Relaxed surfaces of MnTa2O6 (P42/mnm)

Miller indices refer to the conventional cell with roughly a = 4.8 Å, c = 9.3 Å. A slab's termination, or an adsorbate's site, needn't be the most stable one. Unless it was free, the lattice is the bulk crystal's, which may come from another functional.

A (100) slab with OH added as an adsorbate (HMn8O49Ta16, net moment 1 μB), relaxed in r2SCAN+U with the first 24 atoms held:
74
Lattice="-9.5604 0 0 -4.7802 -9.3173 0 0 0 24.0498" pbc="T T F"
O -10.099 -7.549 6.093
O -5.319 -7.549 6.093
O -10.094 -1.765 6.093
O -5.315 -1.765 6.094
O -10.479 -4.658 6.338
O -5.699 -4.658 6.338
Mn -9.704 -9.316 7.028
Mn -4.923 -9.316 7.028
Ta -9.751 -6.2 7.251
Ta -4.971 -6.2 7.251
Ta -9.75 -3.116 7.25
Ta -4.97 -3.116 7.25
O -8.504 -4.658 7.835
O -3.724 -4.658 7.835
O -13.259 -7.574 8.103
O -8.478 -7.574 8.103
O -8.478 -1.745 8.106
O -3.697 -1.745 8.105
O -10.972 -6.331 8.657
O -6.192 -6.331 8.657
O -10.971 -2.984 8.657
O -6.19 -2.984 8.658
O -6.312 0 8.719
O -1.531 0 8.719
Ta -12.077 -7.771 9.584
Ta -7.282 -7.784 9.571
Mn -7.332 -4.659 9.574
Mn -2.571 -4.659 9.572
Ta -7.283 -1.536 9.574
Ta -2.518 -1.549 9.585
O -8.181 -9.313 10.425
O -8.181 -0.004 10.425
O -8.247 -6.339 10.54
O -8.246 -2.978 10.544
O -3.47 -6.345 10.561
O -3.467 -2.972 10.563
O -10.636 -7.611 10.982
O -5.864 -7.578 11.006
O -5.862 -1.74 11.007
O -1.076 -1.706 10.986
O -10.564 -4.658 11.097
O -5.763 -4.658 11.199
Mn -9.752 -9.308 11.934
Mn -0.192 -0.01 11.935
Ta -9.669 -6.198 11.959
Ta -4.886 -6.214 12.024
Ta -9.67 -3.121 11.961
Ta -4.884 -3.105 12.029
O -13.297 -7.734 12.783
O -8.528 -7.65 12.845
O -8.528 -1.666 12.847
O -3.734 -1.582 12.782
O -8.784 -4.659 12.897
O -3.895 -4.658 12.971
O -5.958 -6.565 13.523
O -10.813 -6.497 13.451
O -10.812 -2.821 13.455
O -5.958 -2.752 13.524
O -10.901 -9.306 13.639
O -1.341 -0.01 13.64
Ta -12.125 -7.809 14.21
Ta -2.565 -1.507 14.212
Ta -7.351 -7.733 14.281
Ta -7.35 -1.581 14.282
Mn -2.741 -4.657 14.719
Mn -8.695 -4.656 15.083
O -12.775 -9.308 15.226
O -3.215 -0.006 15.226
O -12.696 -6.404 15.297
O -3.142 -2.912 15.296
O -7.936 -6.458 15.436
O -7.933 -2.857 15.437
O -10.665 -4.659 15.71
H -10.845 -4.709 16.655

A (100) slab with O2H added as an adsorbate (HMn8O50Ta16, net moment 1 μB), relaxed in r2SCAN+U with the first 24 atoms held:
75
Lattice="-9.5604 0 0 -4.7802 -9.3173 0 0 0 24.0498" pbc="T T F"
O -10.099 -7.549 6.093
O -5.319 -7.549 6.093
O -10.094 -1.765 6.093
O -5.315 -1.765 6.094
O -10.479 -4.658 6.338
O -5.699 -4.658 6.338
Mn -9.704 -9.316 7.028
Mn -4.923 -9.316 7.028
Ta -9.751 -6.2 7.251
Ta -4.971 -6.2 7.251
Ta -9.75 -3.116 7.25
Ta -4.97 -3.116 7.25
O -8.504 -4.658 7.835
O -3.724 -4.658 7.835
O -13.259 -7.574 8.103
O -8.478 -7.574 8.103
O -8.478 -1.745 8.106
O -3.697 -1.745 8.105
O -10.972 -6.331 8.657
O -6.192 -6.331 8.657
O -10.971 -2.984 8.657
O -6.19 -2.984 8.658
O -6.312 0 8.719
O -1.531 0 8.719
Ta -12.078 -7.77 9.588
Ta -7.283 -7.785 9.572
Mn -7.333 -4.657 9.57
Mn -2.573 -4.66 9.57
Ta -7.279 -1.53 9.572
Ta -2.513 -1.546 9.584
O -8.178 -9.314 10.432
O -8.177 -0.001 10.439
O -8.241 -6.342 10.543
O -8.237 -2.972 10.549
O -3.473 -6.353 10.562
O -3.467 -2.971 10.557
O -10.629 -7.619 10.979
O -5.861 -7.593 11
O -5.857 -1.726 11
O -1.073 -1.703 10.992
O -10.542 -4.649 11.074
O -5.779 -4.654 11.181
Mn -9.753 -9.31 11.949
Ta -9.675 -6.188 11.95
Ta -4.903 -6.209 12.018
Ta -9.661 -3.118 11.96
Ta -4.885 -3.108 12.013
Mn -0.191 -0.005 11.957
O -13.335 -7.694 12.841
O -3.742 -1.598 12.798
O -8.573 -7.642 12.874
O -8.785 -4.662 12.911
O -3.897 -4.665 12.921
O -8.539 -1.669 12.867
O -10.897 -6.425 13.39
O -10.841 -2.865 13.438
O -6.009 -6.547 13.501
O -5.969 -2.746 13.502
O -10.889 -9.281 13.688
O -1.35 -0.017 13.664
Ta -2.588 -1.533 14.244
Ta -12.132 -7.802 14.25
Ta -7.358 -7.76 14.278
Ta -7.341 -1.566 14.286
Mn -2.569 -4.657 14.556
Mn -8.484 -4.666 15.121
O -8.045 0 15.213
O -3.257 -0.021 15.219
O -3.099 -2.955 15.301
O -12.476 -6.437 15.441
O -7.903 -6.496 15.476
O -7.865 -2.847 15.466
O -10.485 -4.653 15.587
H -11.172 -5.8 16.88
O -10.716 -4.936 16.95

A (100) slab with O2H added as an adsorbate (HMn8O50Ta16, net moment 1 μB), relaxed in r2SCAN+U with the first 24 atoms held:
75
Lattice="-9.5604 0 0 -4.7802 -9.3173 0 0 0 24.0498" pbc="T T F"
O -10.099 -7.549 6.093
O -5.319 -7.549 6.093
O -10.094 -1.765 6.093
O -5.315 -1.765 6.094
O -10.479 -4.658 6.338
O -5.699 -4.658 6.338
Mn -9.704 -9.316 7.028
Mn -4.923 -9.316 7.028
Ta -9.751 -6.2 7.251
Ta -4.971 -6.2 7.251
Ta -9.75 -3.116 7.25
Ta -4.97 -3.116 7.25
O -8.504 -4.658 7.835
O -3.724 -4.658 7.835
O -13.259 -7.574 8.103
O -8.478 -7.574 8.103
O -8.478 -1.745 8.106
O -3.697 -1.745 8.105
O -10.972 -6.331 8.657
O -6.192 -6.331 8.657
O -10.971 -2.984 8.657
O -6.19 -2.984 8.658
O -6.312 0 8.719
O -1.531 0 8.719
Ta -12.076 -7.773 9.581
Ta -7.289 -7.777 9.579
Mn -7.342 -4.662 9.576
Mn -2.559 -4.657 9.569
Ta -7.283 -1.538 9.575
Ta -2.51 -1.542 9.579
O -8.18 -9.313 10.429
O -8.182 -0.004 10.421
O -3.466 -6.336 10.545
O -8.256 -6.349 10.562
O -8.244 -2.977 10.552
O -3.46 -2.974 10.555
O -10.648 -7.6 11.009
O -5.859 -7.586 10.989
O -5.859 -1.729 10.993
O -1.071 -1.715 10.986
O -10.557 -4.666 11.123
O -5.763 -4.663 11.163
Mn -9.749 -9.309 11.932
Mn -0.189 -0.018 11.926
Ta -9.677 -6.203 12.001
Ta -4.882 -6.213 12.002
Ta -9.665 -3.123 11.978
Ta -4.882 -3.113 11.999
O -13.288 -7.749 12.737
O -3.743 -1.589 12.779
O -8.538 -7.647 12.876
O -8.775 -4.66 12.929
O -8.527 -1.688 12.877
O -3.931 -4.655 12.963
O -5.963 -6.568 13.489
O -10.825 -6.489 13.506
O -10.82 -2.81 13.454
O -5.964 -2.764 13.489
O -10.895 -9.307 13.644
O -1.333 -0.01 13.637
Ta -12.161 -7.784 14.2
Ta -2.565 -1.52 14.2
Ta -7.326 -7.756 14.285
Ta -7.304 -1.542 14.274
Mn -2.964 -4.681 14.841
Mn -8.302 -4.616 15.063
O -12.789 -9.293 15.21
O -3.387 -6.457 15.229
O -3.202 -0.012 15.226
O -3.145 -2.878 15.327
O -7.82 -6.472 15.478
O -7.723 -2.786 15.541
O -10.151 -4.035 16.042
O -11.185 -5.014 16.124
H -10.244 -3.501 16.844

A (100) slab with O2H added as an adsorbate (HMn8O50Ta16, net moment 1 μB), relaxed in r2SCAN+U with the first 24 atoms held:
75
Lattice="-9.5604 0 0 -4.7802 -9.3173 0 0 0 24.0498" pbc="T T F"
O -10.099 -7.549 6.093
O -5.319 -7.549 6.093
O -10.094 -1.765 6.093
O -5.315 -1.765 6.094
O -10.479 -4.658 6.338
O -5.699 -4.658 6.338
Mn -9.704 -9.316 7.028
Mn -4.923 -9.316 7.028
Ta -9.751 -6.2 7.251
Ta -4.971 -6.2 7.251
Ta -9.75 -3.116 7.25
Ta -4.97 -3.116 7.25
O -8.504 -4.658 7.835
O -3.724 -4.658 7.835
O -13.259 -7.574 8.103
O -8.478 -7.574 8.103
O -8.478 -1.745 8.106
O -3.697 -1.745 8.105
O -10.972 -6.331 8.657
O -6.192 -6.331 8.657
O -10.971 -2.984 8.657
O -6.19 -2.984 8.658
O -6.312 0 8.719
O -1.531 0 8.719
Ta -12.075 -7.774 9.582
Ta -7.289 -7.777 9.578
Mn -7.342 -4.66 9.576
Mn -2.559 -4.659 9.569
Ta -7.285 -1.539 9.576
Ta -2.509 -1.541 9.579
O -8.181 -9.313 10.426
O -8.182 -0.004 10.423
O -3.465 -6.337 10.548
O -8.253 -6.346 10.559
O -8.245 -2.975 10.556
O -3.458 -2.977 10.552
O -10.644 -7.601 11.002
O -5.86 -7.586 10.993
O -5.856 -1.728 10.989
O -1.074 -1.714 10.989
O -10.555 -4.665 11.121
O -5.762 -4.664 11.163
Mn -9.748 -9.308 11.931
Mn -0.189 -0.019 11.93
Ta -9.675 -6.202 11.997
Ta -4.883 -6.216 12.003
Ta -9.669 -3.122 11.983
Ta -4.881 -3.112 11.993
O -13.288 -7.75 12.742
O -3.737 -1.585 12.771
O -8.531 -7.649 12.867
O -8.781 -4.659 12.935
O -8.53 -1.692 12.884
O -3.931 -4.656 12.966
O -5.958 -6.569 13.496
O -10.818 -6.504 13.494
O -10.825 -2.817 13.459
O -5.957 -2.759 13.482
O -10.889 -9.31 13.644
O -1.336 -0.01 13.635
Ta -12.154 -7.79 14.199
Ta -2.57 -1.518 14.2
Ta -7.33 -7.75 14.284
Ta -7.299 -1.548 14.277
Mn -2.98 -4.667 14.831
Mn -8.363 -4.609 15.081
O -12.779 -9.297 15.214
O -3.351 -6.451 15.234
O -3.203 -0.009 15.227
O -3.186 -2.875 15.312
O -7.845 -6.464 15.466
O -7.704 -2.8 15.537
O -11.146 -4.976 16.062
O -10.183 -3.913 16.077
H -10.242 -3.56 16.976

A (100) slab with OH added as an adsorbate (HMn8O49Ta16, net moment 1 μB), relaxed in r2SCAN+U with the first 24 atoms held:
74
Lattice="-9.5604 0 0 -4.7802 -9.3173 0 0 0 24.0498" pbc="T T F"
O -10.099 -7.549 6.093
O -5.319 -7.549 6.093
O -10.094 -1.765 6.093
O -5.315 -1.765 6.094
O -10.479 -4.658 6.338
O -5.699 -4.658 6.338
Mn -9.704 -9.316 7.028
Mn -4.923 -9.316 7.028
Ta -9.751 -6.2 7.251
Ta -4.971 -6.2 7.251
Ta -9.75 -3.116 7.25
Ta -4.97 -3.116 7.25
O -8.504 -4.658 7.835
O -3.724 -4.658 7.835
O -13.259 -7.574 8.103
O -8.478 -7.574 8.103
O -8.478 -1.745 8.106
O -3.697 -1.745 8.105
O -10.972 -6.331 8.657
O -6.192 -6.331 8.657
O -10.971 -2.984 8.657
O -6.19 -2.984 8.658
O -6.312 0 8.719
O -1.531 0 8.719
Ta -12.057 -7.787 9.563
Ta -7.3 -7.795 9.579
Mn -7.361 -4.694 9.559
Mn -2.543 -4.642 9.598
Ta -7.282 -1.56 9.57
Ta -2.499 -1.552 9.591
O -3.394 -0.018 10.448
O -8.262 -6.38 10.539
O -3.452 -6.358 10.541
O -8.227 -2.992 10.489
O -8.213 -0.013 10.457
O -3.424 -2.936 10.589
O -10.633 -7.639 10.956
O -5.855 -7.627 10.961
O -5.862 -1.728 11.013
O -5.791 -4.674 11.071
O -10.509 -4.608 11.079
O -0.96 -1.567 11.052
Ta -4.905 -6.199 11.904
Ta -9.758 -6.147 11.915
Mn -0.111 -0.048 11.93
Mn -9.745 -9.307 11.972
Ta -4.94 -3.132 12.015
Ta -9.457 -3.04 12.086
O -13.472 -7.839 12.748
O -8.671 -4.684 12.822
O -3.936 -4.7 12.799
O -8.632 -7.631 12.9
O -8.43 -1.701 12.901
O -3.859 -1.692 12.926
O -11.014 -6.383 13.314
O -6.043 -6.436 13.434
O -10.833 -2.942 13.417
O -1.345 -0.044 13.354
O -6.132 -3.033 13.467
O -10.924 -9.247 13.654
Ta -12.231 -7.907 14.194
Ta -7.32 -7.783 14.195
Ta -2.526 -1.659 14.23
Mn -2.547 -4.791 14.486
Mn -7.353 -4.719 14.514
Ta -7.149 -1.633 14.661
O -8.195 -0.065 15.147
O -2.987 -0.061 15.216
O -12.505 -6.555 15.386
O -7.741 -6.503 15.394
O -8.028 -3.042 15.376
O -2.97 -2.987 15.361
O -5.749 -1.519 15.924
H -4.985 -0.934 15.988

A (100) slab with OH added as an adsorbate (HMn8O49Ta16, net moment 1 μB), relaxed in r2SCAN+U with the first 24 atoms held:
74
Lattice="-9.5604 0 0 -4.7802 -9.3173 0 0 0 24.0498" pbc="T T F"
O -10.099 -7.549 6.093
O -5.319 -7.549 6.093
O -10.094 -1.765 6.093
O -5.315 -1.765 6.094
O -10.479 -4.658 6.338
O -5.699 -4.658 6.338
Mn -9.704 -9.316 7.028
Mn -4.923 -9.316 7.028
Ta -9.751 -6.2 7.251
Ta -4.971 -6.2 7.251
Ta -9.75 -3.116 7.25
Ta -4.97 -3.116 7.25
O -8.504 -4.658 7.835
O -3.724 -4.658 7.835
O -13.259 -7.574 8.103
O -8.478 -7.574 8.103
O -8.478 -1.745 8.106
O -3.697 -1.745 8.105
O -10.972 -6.331 8.657
O -6.192 -6.331 8.657
O -10.971 -2.984 8.657
O -6.19 -2.984 8.658
O -6.312 0 8.719
O -1.531 0 8.719
Mn -7.352 -4.667 9.549
Ta -12.074 -7.786 9.575
Ta -7.277 -7.798 9.566
Mn -2.563 -4.661 9.578
Ta -2.496 -1.572 9.602
Ta -7.281 -1.535 9.57
O -8.177 -0.006 10.435
O -8.226 -6.368 10.536
O -3.474 -6.362 10.54
O -8.18 -2.971 10.532
O -3.477 -2.959 10.541
O -3.44 -0.014 10.479
O -5.853 -7.654 10.98
O -10.619 -7.642 10.958
O -5.775 -4.659 11.044
O -10.531 -4.641 11.043
O -1.047 -1.71 10.999
O -5.796 -1.583 11.037
Mn -9.71 -9.309 11.928
Ta -4.937 -6.205 11.936
Ta -9.715 -6.128 11.862
Ta -4.929 -3.143 11.978
Mn -0.106 -0.03 12.034
Ta -9.528 -3.018 12.062
O -8.655 -7.797 12.792
O -8.684 -4.682 12.786
O -3.958 -4.667 12.82
O -13.406 -7.627 12.856
O -8.518 -1.689 12.926
O -3.846 -1.72 12.923
O -10.909 -9.268 13.319
O -10.844 -6.37 13.382
O -6.175 -6.436 13.376
O -6.189 -3.052 13.372
O -10.906 -2.972 13.396
O -1.34 -0.041 13.727
Ta -12.103 -7.769 14.178
Ta -7.425 -7.846 14.212
Ta -2.555 -1.607 14.283
Mn -7.397 -4.749 14.482
Mn -2.492 -4.668 14.475
Ta -7.126 -1.668 14.567
O -12.709 -9.303 15.12
O -3.362 -0.054 15.169
O -12.488 -6.442 15.349
O -7.821 -6.522 15.377
O -7.996 -3.027 15.364
O -2.832 -2.914 15.492
O -5.649 -1.538 15.714
H -4.91 -0.914 15.798

A (100) slab with OH added as an adsorbate (HMn8O49Ta16, net moment 1 μB), relaxed in r2SCAN+U with the first 24 atoms held:
74
Lattice="-9.5604 0 0 -4.7802 -9.3173 0 0 0 24.0498" pbc="T T F"
O -10.099 -7.549 6.093
O -5.319 -7.549 6.093
O -10.094 -1.765 6.093
O -5.315 -1.765 6.094
O -10.479 -4.658 6.338
O -5.699 -4.658 6.338
Mn -9.704 -9.316 7.028
Mn -4.923 -9.316 7.028
Ta -9.751 -6.2 7.251
Ta -4.971 -6.2 7.251
Ta -9.75 -3.116 7.25
Ta -4.97 -3.116 7.25
O -8.504 -4.658 7.835
O -3.724 -4.658 7.835
O -13.259 -7.574 8.103
O -8.478 -7.574 8.103
O -8.478 -1.745 8.106
O -3.697 -1.745 8.105
O -10.972 -6.331 8.657
O -6.192 -6.331 8.657
O -10.971 -2.984 8.657
O -6.19 -2.984 8.658
O -6.312 0 8.719
O -1.531 0 8.719
Mn -7.351 -4.672 9.545
Ta -12.089 -7.765 9.586
Ta -7.265 -7.822 9.556
Mn -2.562 -4.646 9.592
Ta -2.528 -1.582 9.62
Ta -7.269 -1.521 9.556
O -12.955 -9.314 10.437
O -8.243 -6.363 10.539
O -3.505 -6.35 10.535
O -8.223 -2.975 10.525
O -3.395 -0.012 10.454
O -3.506 -2.953 10.566
O -10.664 -7.589 11.009
O -5.867 -7.636 10.985
O -10.498 -4.622 11.037
O -5.875 -1.692 11.013
O -1.073 -1.72 11.04
O -5.848 -4.662 11.114
Ta -9.686 -6.116 11.859
Mn -9.774 -9.29 11.955
Ta -4.945 -6.193 11.96
Ta -4.997 -3.13 12.024
Ta -9.496 -3.003 12.032
Mn -0.144 -0.013 12.005
O -8.676 -4.65 12.818
O -3.975 -4.666 12.815
O -13.395 -7.636 12.854
O -8.668 -7.631 12.932
O -3.862 -1.696 12.926
O -8.557 -1.657 12.96
O -6.131 -6.503 13.43
O -10.958 -6.183 13.382
O -10.944 -3.107 13.416
O -6.198 -2.936 13.459
O -10.99 -9.118 13.601
O -1.416 -0.119 13.66
Ta -7.41 -7.836 14.271
Ta -12.185 -7.737 14.251
Mn -11.825 -4.678 14.315
Ta -2.602 -1.648 14.278
Mn -7.444 -4.693 14.552
Ta -7.218 -1.536 14.651
O -12.925 -9.195 15.22
O -3.314 -0.125 15.234
O -12.439 -6.174 15.297
O -2.907 -3.163 15.316
O -8.051 -2.954 15.398
O -7.751 -6.509 15.451
O -5.768 -1.422 15.846
H -5.01 -0.819 15.838

A (100) slab with OH added as an adsorbate (HMn8O49Ta16, net moment 1 μB), relaxed in r2SCAN+U with the first 24 atoms held:
74
Lattice="-9.5604 0 0 -4.7802 -9.3173 0 0 0 24.0498" pbc="T T F"
O -10.099 -7.549 6.093
O -5.319 -7.549 6.093
O -10.094 -1.765 6.093
O -5.315 -1.765 6.094
O -10.479 -4.658 6.338
O -5.699 -4.658 6.338
Mn -9.704 -9.316 7.028
Mn -4.923 -9.316 7.028
Ta -9.751 -6.2 7.251
Ta -4.971 -6.2 7.251
Ta -9.75 -3.116 7.25
Ta -4.97 -3.116 7.25
O -8.504 -4.658 7.835
O -3.724 -4.658 7.835
O -13.259 -7.574 8.103
O -8.478 -7.574 8.103
O -8.478 -1.745 8.106
O -3.697 -1.745 8.105
O -10.972 -6.331 8.657
O -6.192 -6.331 8.657
O -10.971 -2.984 8.657
O -6.19 -2.984 8.658
O -6.312 0 8.719
O -1.531 0 8.719
Ta -12.048 -7.813 9.551
Ta -7.314 -7.768 9.596
Mn -7.363 -4.672 9.564
Mn -2.546 -4.644 9.57
Ta -7.308 -1.566 9.589
Ta -2.474 -1.524 9.579
O -8.172 -0.006 10.444
O -8.28 -6.365 10.543
O -3.475 -6.352 10.541
O -8.249 -2.98 10.518
O -3.395 -0.001 10.454
O -3.471 -2.949 10.57
O -10.654 -7.62 10.969
O -5.881 -7.617 11.028
O -5.756 -4.655 11.044
O -5.879 -1.717 11.04
O -1.057 -1.693 10.995
O -10.581 -4.613 11.105
Ta -4.875 -6.189 11.899
Ta -9.783 -6.127 11.933
Ta -4.887 -3.129 11.948
Mn -9.781 -9.299 11.956
Mn -0.145 -0.023 12.016
Ta -9.567 -3.015 12.082
O -8.722 -4.663 12.81
O -3.931 -4.673 12.831
O -8.647 -7.635 12.887
O -3.933 -7.628 12.937
O -8.501 -1.691 12.923
O -3.918 -1.692 12.983
O -10.979 -6.406 13.376
O -6.207 -6.231 13.405
O -6.195 -3.163 13.428
O -10.921 -2.831 13.429
O -11.011 -9.302 13.6
O -6.208 -9.239 13.672
Ta -12.212 -7.861 14.283
Ta -7.429 -7.722 14.255
Mn -7.136 -4.697 14.292
Ta -2.611 -1.527 14.312
Mn -2.54 -4.699 14.54
Ta -7.184 -1.646 14.588
O -8.124 -9.243 15.231
O -7.901 -3.252 15.23
O -8.163 -0.091 15.197
O -7.754 -6.212 15.3
O -12.424 -6.497 15.471
O -2.882 -2.876 15.478
O -5.763 -1.559 15.823
H -5.055 -0.91 15.933

A (100) slab with O added as an adsorbate (Mn8O49Ta16, net moment 2 μB), relaxed in r2SCAN+U with the first 24 atoms held:
73
Lattice="-9.5604 0 0 -4.7802 -9.3173 0 0 0 24.0498" pbc="T T F"
O -10.099 -7.549 6.093
O -5.319 -7.549 6.093
O -10.094 -1.765 6.093
O -5.315 -1.765 6.094
O -10.479 -4.658 6.338
O -5.699 -4.658 6.338
Mn -9.704 -9.316 7.028
Mn -4.923 -9.316 7.028
Ta -9.751 -6.2 7.251
Ta -4.971 -6.2 7.251
Ta -9.75 -3.116 7.25
Ta -4.97 -3.116 7.25
O -8.504 -4.658 7.835
O -3.724 -4.658 7.835
O -13.259 -7.574 8.103
O -8.478 -7.574 8.103
O -8.478 -1.745 8.106
O -3.697 -1.745 8.105
O -10.972 -6.331 8.657
O -6.192 -6.331 8.657
O -10.971 -2.984 8.657
O -6.19 -2.984 8.658
O -6.312 0 8.719
O -1.531 0 8.719
Ta -12.041 -7.802 9.541
Ta -7.303 -7.795 9.567
Mn -7.398 -4.677 9.585
Mn -2.508 -4.624 9.608
Ta -7.304 -1.575 9.587
Ta -2.483 -1.536 9.596
O -13.026 -9.305 10.395
O -3.405 -0.008 10.436
O -8.236 -6.405 10.538
O -3.439 -6.337 10.518
O -8.21 -2.951 10.603
O -3.4 -2.931 10.606
O -5.795 -7.76 10.983
O -10.637 -7.656 10.962
O -5.772 -4.673 11.032
O -5.834 -1.688 10.982
O -0.963 -1.473 11.018
O -10.455 -4.562 11.143
Mn -0.149 -0.023 11.839
Ta -4.868 -6.185 11.869
Ta -9.769 -6.143 11.909
Mn -9.756 -9.293 12.005
Ta -4.936 -3.11 11.967
Ta -9.335 -3.043 12.329
O -8.628 -1.241 12.629
O -13.451 -7.819 12.709
O -8.555 -4.821 12.734
O -3.948 -4.701 12.785
O -8.646 -7.658 12.915
O -3.912 -1.659 12.953
O -10.975 -2.932 13.236
O -1.354 -0.016 13.237
O -11.002 -6.382 13.344
O -6.022 -6.431 13.384
O -6.166 -2.995 13.379
O -10.941 -9.302 13.753
Ta -12.272 -7.867 14.205
Ta -7.301 -7.711 14.18
Ta -2.522 -1.602 14.195
O -8.579 -2.958 14.284
Mn -2.564 -4.751 14.455
Mn -7.298 -4.625 14.455
Ta -7.237 -1.559 14.569
O -13.048 -9.303 15.154
O -7.592 -9.313 15.212
O -12.624 -6.495 15.339
O -7.73 -6.382 15.33
O -2.877 -2.941 15.343
O -6.498 -2.133 16.024

A (100) slab with O added as an adsorbate (Mn8O49Ta16), relaxed in r2SCAN+U with the first 24 atoms held:
73
Lattice="-9.5604 0 0 -4.7802 -9.3173 0 0 0 24.0498" pbc="T T F"
O -10.099 -7.549 6.093
O -5.319 -7.549 6.093
O -10.094 -1.765 6.093
O -5.315 -1.765 6.094
O -10.479 -4.658 6.338
O -5.699 -4.658 6.338
Mn -9.704 -9.316 7.028
Mn -4.923 -9.316 7.028
Ta -9.751 -6.2 7.251
Ta -4.971 -6.2 7.251
Ta -9.75 -3.116 7.25
Ta -4.97 -3.116 7.25
O -8.504 -4.658 7.835
O -3.724 -4.658 7.835
O -13.259 -7.574 8.103
O -8.478 -7.574 8.103
O -8.478 -1.745 8.106
O -3.697 -1.745 8.105
O -10.972 -6.331 8.657
O -6.192 -6.331 8.657
O -10.971 -2.984 8.657
O -6.19 -2.984 8.658
O -6.312 0 8.719
O -1.531 0 8.719
Mn -2.534 -4.686 9.546
Ta -12.045 -7.855 9.552
Ta -7.293 -7.765 9.57
Mn -7.35 -4.634 9.561
Ta -7.345 -1.58 9.634
Ta -2.47 -1.54 9.565
O -8.224 -9.315 10.459
O -8.24 -6.356 10.5
O -3.432 -2.984 10.515
O -8.182 -0.003 10.451
O -3.434 -6.378 10.601
O -8.226 -2.974 10.553
O -10.553 -7.694 10.923
O -5.708 -4.655 10.987
O -10.52 -4.623 10.987
O -5.812 -1.673 10.956
O -5.903 -7.623 11.065
O -1.111 -1.671 11.065
Mn -9.76 -9.272 11.83
Ta -4.889 -6.17 11.882
Ta -9.7 -6.079 11.858
Ta -4.812 -3.098 11.907
Ta -9.679 -3.018 12.146
Mn -0.408 -0.031 12.282
O -8.652 -4.689 12.739
O -3.965 -4.624 12.835
O -8.655 -7.618 12.863
O -3.954 -1.552 12.855
O -4.022 -7.648 13.003
O -8.625 -1.645 13.034
O -11.033 -9.227 13.149
O -6.247 -3.121 13.247
O -10.926 -6.415 13.275
O -6.206 -6.168 13.419
O -10.933 -3.306 13.39
O -6.605 -9.249 13.851
Ta -12.133 -7.669 14.18
Ta -7.501 -7.54 14.301
Mn -7.109 -4.585 14.253
Ta -7.078 -1.58 14.411
Mn -2.548 -4.425 14.592
Ta -3.478 -1.144 14.718
O -12.491 -9.268 15.213
O -5.302 -1.48 15.153
O -12.494 -6.297 15.309
O -7.807 -5.95 15.287
O -7.697 -3.081 15.281
O -2.788 -2.566 15.542
O -8.366 -8.701 15.554

A (100) slab with O added as an adsorbate (Mn8O49Ta16, net moment 2 μB), relaxed in r2SCAN+U with the first 24 atoms held:
73
Lattice="-9.5604 0 0 -4.7802 -9.3173 0 0 0 24.0498" pbc="T T F"
O -10.099 -7.549 6.093
O -5.319 -7.549 6.093
O -10.094 -1.765 6.093
O -5.315 -1.765 6.094
O -10.479 -4.658 6.338
O -5.699 -4.658 6.338
Mn -9.704 -9.316 7.028
Mn -4.923 -9.316 7.028
Ta -9.751 -6.2 7.251
Ta -4.971 -6.2 7.251
Ta -9.75 -3.116 7.25
Ta -4.97 -3.116 7.25
O -8.504 -4.658 7.835
O -3.724 -4.658 7.835
O -13.259 -7.574 8.103
O -8.478 -7.574 8.103
O -8.478 -1.745 8.106
O -3.697 -1.745 8.105
O -10.972 -6.331 8.657
O -6.192 -6.331 8.657
O -10.971 -2.984 8.657
O -6.19 -2.984 8.658
O -6.312 0 8.719
O -1.531 0 8.719
Ta -12.048 -7.821 9.561
Ta -7.253 -7.793 9.554
Mn -2.538 -4.687 9.561
Mn -7.35 -4.645 9.572
Ta -7.32 -1.57 9.612
Ta -2.502 -1.573 9.581
O -8.216 -9.311 10.444
O -3.466 -3.009 10.472
O -8.206 -0.003 10.468
O -8.159 -6.364 10.579
O -3.458 -6.386 10.558
O -8.186 -2.953 10.579
O -10.594 -7.597 10.945
O -1.07 -1.703 10.937
O -5.744 -1.584 10.93
O -10.524 -4.657 11.034
O -5.742 -4.712 11.045
O -5.804 -7.779 11.06
Mn -9.661 -9.305 11.841
Ta -9.665 -6.104 11.872
Ta -4.876 -3.108 11.914
Ta -4.849 -6.19 11.957
Mn -0.197 -0.016 12.036
Ta -9.67 -2.96 12.136
O -8.645 -7.789 12.809
O -3.943 -4.657 12.828
O -8.733 -4.591 12.828
O -3.82 -1.722 12.805
O -8.794 -1.449 12.847
O -13.377 -7.705 12.893
O -10.899 -9.288 13.177
O -6.234 -2.931 13.229
O -1.528 -2.964 13.338
O -10.785 -6.366 13.415
O -6.052 -6.434 13.432
O -1.516 -0.067 13.42
Ta -12.027 -7.69 14.19
Ta -7.373 -7.678 14.191
Mn -2.438 -4.567 14.505
Mn -7.456 -4.493 14.523
Ta -2.799 -1.492 14.482
Ta -6.476 -1.499 14.646
O -7.975 -6.302 15.207
O -4.733 -1.563 15.184
O -12.084 -9.194 15.349
O -12.57 -6.354 15.276
O -7.632 -9.115 15.421
O -7.407 -2.786 15.535
O -2.448 -2.838 15.62
